Relaxed structures: P-3m1 ZrSe2(0001) on Fd-3m Si(111)

1 cell of ZrSe2(0001) on 1 of Si(111), with [2-1-10] along [10-1]; the film is strained by +1.2% and +1.2% in the plane and −0.2% along its normal. The learned potential PET-MAD placed the film on the substrate, for up to three pairs of terminations. DFT then relaxed up to 6 Å on each side of the interface, with the rest of the substrate held and the rest of the film rigid, and the same atoms of each slab alone.

The interface (1 H, 8 Se, 16 Si and 4 Zr atoms), relaxed in r2SCAN+rVV10:
29
Lattice="3.8403 0 0 -1.9202 3.3258 0 0 0 61.44" pbc="T T F"
H 0.012 0.006 6.762
Si 0.009 0.004 8.255
Si 1.928 1.111 9.012
Si 1.929 1.112 11.361
Si 0.01 2.22 12.14
Si 0 2.217 14.487
Si 0 0 15.271
Si 0 0 17.622
Si 1.92 1.109 18.406
Si 1.92 1.109 20.758
Si 0 2.217 21.542
Si 0 2.217 23.894
Si 0 0 24.678
Si 3.837 0.001 27.026
Si 1.913 1.112 27.795
Si 1.913 1.11 30.149
Si -0.009 2.22 30.883
Se -0.019 2.228 33.25
Zr 3.827 0.009 34.881
Se 1.9 1.121 36.384
Se -0.005 2.22 39.368
Zr 3.835 0.003 40.917
Se 1.915 1.112 42.466
Se -0.005 2.22 45.545
Zr 3.835 0.003 47.094
Se 1.915 1.112 48.644
Se -0.008 2.22 51.659
Zr 1.909 3.319 53.195
Se 1.915 1.11 54.735

The strained slab of P-3m1 ZrSe2(0001) alone (8 Se and 4 Zr atoms), relaxed in r2SCAN+rVV10:
12
Lattice="3.8403 0 0 -1.9202 3.3258 0 0 0 34.56" pbc="T T F"
Se -0.006 2.223 6.549
Zr 3.835 0.005 8.09
Se 1.915 1.114 9.628
Se 0.003 2.216 12.644
Zr -1.918 3.325 14.193
Se 1.923 1.107 15.742
Se 0.003 2.216 18.821
Zr -1.918 3.325 20.37
Se 1.923 1.107 21.919
Se 0 2.215 24.935
Zr 1.916 3.314 26.471
Se 1.923 1.105 28.011
